Relaxed crystal structures

Ni3SiBi2 (P63/mmc), relaxed in r2SCAN:
{"group": "P6_3/mmc", "cell": {"a": 3.827, "c": 17.203}, "sites": [["Ni", "4e", 0, 0, 0.1786], ["Ni", "2c", "1/3", "2/3", 0.25], ["Si", "2d", "1/3", "2/3", 0.75], ["Bi", "4f", "1/3", "2/3", 0.0909]]}

Ni3In2Si2 (P21/m), relaxed in r2SCAN:
{"group": "P2_1/m", "cell": {"a": 5.251, "b": 3.619, "c": 11.177, "beta": 85.38}, "sites": [["Ni", "2e", 0.1826, 0.25, 0.009], ["Ni", "2e", 0.2752, 0.25, 0.2267], ["Ni", "2e", 0.631, 0.75, 0.2034], ["Si", "2e", 0.5946, 0.25, 0.076], ["Si", "2e", 0.0695, 0.75, 0.153], ["In", "2e", 0.8153, 0.25, 0.3461], ["In", "2e", 0.315, 0.75, 0.3996]]}

Ni3Pb2Si (P63/mmc), relaxed in r2SCAN:
{"group": "P6_3/mmc", "cell": {"a": 3.819, "c": 16.681}, "sites": [["Ni", "4e", 0, 0, 0.1781], ["Ni", "2c", "1/3", "2/3", 0.25], ["Si", "2d", "1/3", "2/3", 0.75], ["Pb", "4f", "1/3", "2/3", 0.0818]]}

Ni3Sn2Si2 (P21/m), relaxed in r2SCAN:
{"group": "P2_1/m", "cell": {"a": 5.664, "b": 3.424, "c": 11.526, "beta": 77.86}, "sites": [["Ni", "2e", 0.1878, 0.25, 0.0044], ["Ni", "2e", 0.2151, 0.25, 0.2227], ["Ni", "2e", 0.5912, 0.75, 0.2134], ["Si", "2e", 0.5523, 0.25, 0.0793], ["Si", "2e", 0.0199, 0.75, 0.1452], ["Sn", "2e", 0.7635, 0.25, 0.3459], ["Sn", "2e", 0.2354, 0.75, 0.3932]]}

LiNi8Si8Te8 (R-3m), relaxed in r2SCAN:
{"group": "R-3m", "cell": {"a": 7.638, "c": 27.51}, "sites": [["Li", "3a", 0, 0, 0], ["Ni", "6c", 0, 0, 0.1072], ["Ni", "18h", 0.4997, 0.5003, 0.1101], ["Si", "6c", 0, 0, 0.1901], ["Si", "18h", 0.5005, 0.4995, 0.193], ["Te", "6c", 0, 0, 0.395], ["Te", "18h", 0.8294, 0.1706, 0.0602]]}

LiNi16Si24Te8 (P-3m1), relaxed in r2SCAN:
{"group": "P-3m1", "cell": {"a": 7.63, "c": 15.558}, "sites": [["Li", "1a", 0, 0, 0], ["Te", "2d", "1/3", "2/3", 0.115], ["Te", "6i", 0.8308, 0.1692, 0.1131], ["Ni", "2c", 0, 0, 0.1997], ["Ni", "6i", 0.4998, 0.5002, 0.2017], ["Si", "2d", "2/3", "1/3", 0.2544], ["Si", "6i", 0.1664, 0.8336, 0.2508], ["Si", "2c", 0, 0, 0.347], ["Si", "6i", 0.5003, 0.4997, 0.3484], ["Ni", "2d", "2/3", "1/3", 0.4032], ["Ni", "6i", 0.1663, 0.8337, 0.4002], ["Si", "2d", "1/3", "2/3", 0.4483], ["Si", "6i", 0.8338, 0.1662, 0.45]]}

NiSiTe (R-3m), relaxed in r2SCAN:
{"group": "R-3m", "cell": {"a": 3.809, "c": 26.803}, "sites": [["Ni", "6c", 0, 0, 0.1081], ["Si", "6c", 0, 0, 0.1932], ["Te", "6c", 0, 0, 0.3917]]}

LiNi15Si6Te6 (P-31m), relaxed in r2SCAN:
{"group": "P-31m", "cell": {"a": 6.659, "c": 11.244}, "sites": [["Li", "1a", 0, 0, 0], ["Te", "6k", 0.3415, 0, 0.1561], ["Ni", "2e", 0, 0, 0.2688], ["Ni", "4h", "1/3", "2/3", 0.2721], ["Ni", "6k", 0.3326, 0, 0.3828], ["Si", "6k", 0.6666, 0, 0.4011], ["Ni", "1b", 0, 0, 0.5], ["Ni", "2d", "1/3", "2/3", 0.5]]}

LiNi16Si24Te8 (R-3m), relaxed in r2SCAN:
{"group": "R-3m", "cell": {"a": 7.622, "c": 47.235}, "sites": [["Li", "3a", 0, 0, 0], ["Te", "6c", 0, 0, 0.2941], ["Te", "18h", 0.1666, 0.8334, 0.0392], ["Ni", "6c", 0, 0, 0.4017], ["Ni", "18h", 0.4998, 0.5002, 0.4016], ["Si", "6c", 0, 0, 0.0847], ["Si", "18h", 0.5009, 0.4991, 0.0849], ["Si", "6c", 0, 0, 0.4499], ["Si", "18h", 0.5, 0.5, 0.4499], ["Ni", "6c", 0, 0, 0.1339], ["Ni", "18h", 0.5002, 0.4998, 0.1341], ["Si", "6c", 0, 0, 0.1831], ["Si", "18h", 0.5001, 0.4999, 0.1833]]}

LiNi16Si24Te8 (P3m1), relaxed in r2SCAN:
{"group": "P3m1", "cell": {"a": 7.659, "c": 15.267}, "sites": [["Li", "1b", "1/3", "2/3", 0.2837], ["Te", "1b", "1/3", "2/3", 0.1007], ["Te", "3d", 0.8317, 0.1683, 0.1052], ["Ni", "1a", 0, 0, 0.1906], ["Ni", "3d", 0.4996, 0.5004, 0.1959], ["Si", "1c", "2/3", "1/3", 0.2463], ["Si", "3d", 0.1596, 0.8404, 0.2431], ["Si", "1a", 0, 0, 0.3441], ["Si", "3d", 0.5049, 0.4951, 0.3468], ["Ni", "1c", "2/3", "1/3", 0.4017], ["Ni", "3d", 0.1666, 0.8334, 0.3976], ["Si", "1b", "1/3", "2/3", 0.4509], ["Si", "3d", 0.8341, 0.1659, 0.4491], ["Si", "1c", "2/3", "1/3", 0.5531], ["Si", "3d", 0.1663, 0.8337, 0.5511], ["Ni", "1b", "1/3", "2/3", 0.6014], ["Ni", "3d", 0.8336, 0.1664, 0.6012], ["Si", "1a", 0, 0, 0.6546], ["Si", "3d", 0.5001, 0.4999, 0.6545], ["Si", "1b", "1/3", "2/3", 0.7535], ["Si", "3d", 0.8335, 0.1665, 0.7534], ["Ni", "1a", 0, 0, 0.8039], ["Ni", "3d", 0.5001, 0.4999, 0.8038], ["Te", "1c", "2/3", "1/3", 0.8915], ["Te", "3d", 0.1666, 0.8334, 0.8916]]}

Ni8Si8HTe8 (R3m), relaxed in r2SCAN:
{"group": "R3m", "cell": {"a": 7.656, "c": 29.435}, "sites": [["H", "3a", 0, 0, 0.974], ["Si", "3a", 0, 0, 0.025], ["Te", "3a", 0, 0, 0.3925], ["Te", "9b", 0.838, 0.162, 0.0745], ["Ni", "3a", 0, 0, 0.7859], ["Ni", "9b", 0.1809, 0.8191, 0.1139], ["Si", "9b", 0.4967, 0.5033, 0.1461], ["Si", "3a", 0, 0, 0.8611], ["Si", "9b", 0.1618, 0.8382, 0.1906], ["Ni", "3a", 0, 0, 0.2191], ["Ni", "9b", 0.5007, 0.4993, 0.2228], ["Te", "3a", 0, 0, 0.597], ["Te", "9b", 0.8386, 0.1614, 0.2655]]}
